Relaxed structures: Fm-3m BaSe(100) on Fm-3m AgBr(100)

4 cells of BaSe(100) on 5 of AgBr(100), with [01-1] along [01-3]; the film is strained by −2.9% and −2.9% in the plane and +1.1% along its normal. The learned potential PET-MAD placed the film on the substrate, for up to three pairs of terminations. DFT then relaxed up to 6 Å on each side of the interface, with the rest of the substrate held and the rest of the film rigid, and the same atoms of each slab alone.

The interface (40 Ag, 24 Ba, 40 Br and 24 Se atoms), relaxed in r2SCAN+rVV10:
128
Lattice="4.0586 8.1172 0 -8.1172 4.0586 0 0 0 53.76" pbc="T T F"
Br -0.004 0.018 6.792
Br -4.062 4.076 6.792
Br -0.004 4.076 6.792
Br -4.062 8.135 6.792
Br -0.004 8.135 6.792
Ag -2.031 2.046 7.09
Ag -6.089 6.104 7.09
Ag -2.031 6.104 7.09
Ag 2.028 6.104 7.09
Ag -2.031 10.163 7.09
Ag -8.111 4.068 9.65
Ag -4.052 4.068 9.65
Ag 0.006 4.068 9.65
Ag -4.052 8.127 9.65
Ag 0.006 8.127 9.65
Br -2.023 2.041 9.865
Br -6.082 6.1 9.865
Br -2.023 6.1 9.865
Br 2.035 6.1 9.865
Br -2.023 10.158 9.865
Br 0 0 12.682
Ag -2.029 2.029 12.682
Br -4.059 4.059 12.682
Br 0 4.059 12.682
Ag -6.088 6.088 12.682
Ag -2.029 6.088 12.682
Ag 2.029 6.088 12.682
Br -4.059 8.117 12.682
Br 0 8.117 12.682
Ag -2.029 10.146 12.682
Ag 0 0 15.552
Br -2.029 2.029 15.552
Ag -4.059 4.059 15.552
Ag 0 4.059 15.552
Br -6.088 6.088 15.552
Br -2.029 6.088 15.552
Br 2.029 6.088 15.552
Ag -4.059 8.117 15.552
Ag 0 8.117 15.552
Br -2.029 10.146 15.552
Br 0 0 18.422
Ag -2.029 2.029 18.422
Br -4.059 4.059 18.422
Br 0 4.059 18.422
Ag -6.088 6.088 18.422
Ag -2.029 6.088 18.422
Ag 2.029 6.088 18.422
Br -4.059 8.117 18.422
Br 0 8.117 18.422
Ag -2.029 10.146 18.422
Ag 0 0 21.292
Br -2.029 2.029 21.292
Ag -4.059 4.059 21.292
Ag 0 4.059 21.292
Br -6.088 6.088 21.292
Br -2.029 6.088 21.292
Br 2.029 6.088 21.292
Ag -4.059 8.117 21.292
Ag 0 8.117 21.292
Br -2.029 10.146 21.292
Br -4.082 8.095 23.997
Ag -2.033 2.006 24.08
Br 0.049 3.928 24.216
Br -3.954 4.089 24.199
Ag -6.109 5.933 24.211
Ag -1.907 6.047 24.194
Ag 1.896 6.078 24.217
Br 3.95 8.044 24.217
Br -0.054 8.199 24.201
Ag -2.019 10.247 24.196
Ag -3.962 8.065 26.628
Br -2.006 1.98 27.044
Br -1.615 6.669 27.143
Br -2.627 10.461 27.138
Br 1.75 5.366 27.167
Br -5.379 5.709 27.173
Ag 0.427 2.981 27.92
Ag -2.993 4.402 27.936
Ag 3.09 7.672 27.916
Ag -0.365 9.073 27.928
Ba -4.044 8.065 29.989
Ba -6.056 4.009 30.114
Ba 0.031 6.036 30.113
Ba -2.008 1.978 30.514
Se 1.002 3.002 30.466
Se -3.025 4.996 30.471
Se 3.088 7.088 30.46
Se -0.965 9.065 30.464
Se -4.034 8.065 33.53
Se -6.06 4.007 33.597
Se 0.029 6.036 33.598
Se -2.004 1.977 33.725
Ba 1.057 2.998 33.685
Ba -3.023 5.04 33.688
Ba 3.079 7.034 33.683
Ba -1.007 9.072 33.685
Ba -2.003 1.977 36.988
Se 1.041 2.991 36.988
Ba -6.062 4.006 36.988
Se -3.018 5.021 36.988
Ba 0.026 6.035 36.988
Se 3.07 7.05 36.988
Ba -4.032 8.065 36.988
Se -0.988 9.079 36.988
Se -2.003 1.977 40.329
Ba 1.041 2.991 40.329
Se -6.062 4.006 40.329
Ba -3.018 5.021 40.329
Se 0.026 6.035 40.329
Ba 3.07 7.05 40.329
Se -4.032 8.065 40.329
Ba -0.988 9.079 40.329
Ba -2.001 1.98 43.674
Se 1.045 2.996 43.673
Ba -6.059 4.009 43.674
Se -3.014 5.025 43.673
Ba 0.029 6.038 43.674
Se 3.074 7.055 43.673
Ba -4.03 8.068 43.674
Se -0.984 9.084 43.673
Ba 1.044 2.993 46.946
Ba -3.015 5.022 46.946
Ba 3.073 7.051 46.946
Ba -0.985 9.08 46.946
Se -1.999 1.979 46.963
Se -6.058 4.008 46.963
Se 0.03 6.037 46.963
Se -4.028 8.067 46.963

The strained slab of Fm-3m BaSe(100) alone (24 Ba and 24 Se atoms), relaxed in r2SCAN+rVV10:
48
Lattice="4.0586 8.1172 0 -8.1172 4.0586 0 0 0 30.24" pbc="T T F"
Ba -2.002 1.977 6.829
Se 1.044 2.99 6.815
Ba -6.059 4.005 6.837
Se -3.016 5.021 6.814
Ba 0.028 6.034 6.832
Se 3.073 7.051 6.814
Ba -4.031 8.064 6.833
Se -0.986 9.078 6.816
Se -2.003 1.979 10.106
Ba 1.04 2.99 10.103
Se -6.061 4.006 10.109
Ba -3.018 5.021 10.105
Se 0.028 6.035 10.109
Ba 3.07 7.05 10.103
Se -4.033 8.065 10.108
Ba -0.989 9.079 10.106
Ba -2.005 1.975 13.45
Se 1.04 2.989 13.45
Ba -6.063 4.004 13.45
Se -3.019 5.019 13.45
Ba 0.025 6.033 13.45
Se 3.069 7.048 13.45
Ba -4.034 8.063 13.45
Se -0.99 9.077 13.45
Se -2.005 1.975 16.791
Ba 1.04 2.989 16.791
Se -6.063 4.004 16.791
Ba -3.019 5.019 16.791
Se 0.025 6.033 16.791
Ba 3.069 7.048 16.791
Se -4.034 8.063 16.791
Ba -0.99 9.077 16.791
Ba -2.002 1.978 20.137
Se 1.043 2.994 20.136
Ba -6.061 4.007 20.137
Se -3.015 5.023 20.136
Ba 0.027 6.036 20.137
Se 3.073 7.053 20.136
Ba -4.031 8.066 20.137
Se -0.986 9.082 20.136
Se -2 1.977 23.426
Ba 1.042 2.991 23.409
Se -6.059 4.006 23.426
Ba -3.016 5.02 23.409
Se 0.029 6.036 23.426
Ba 3.072 7.049 23.409
Se -4.03 8.065 23.426
Ba -0.987 9.079 23.409
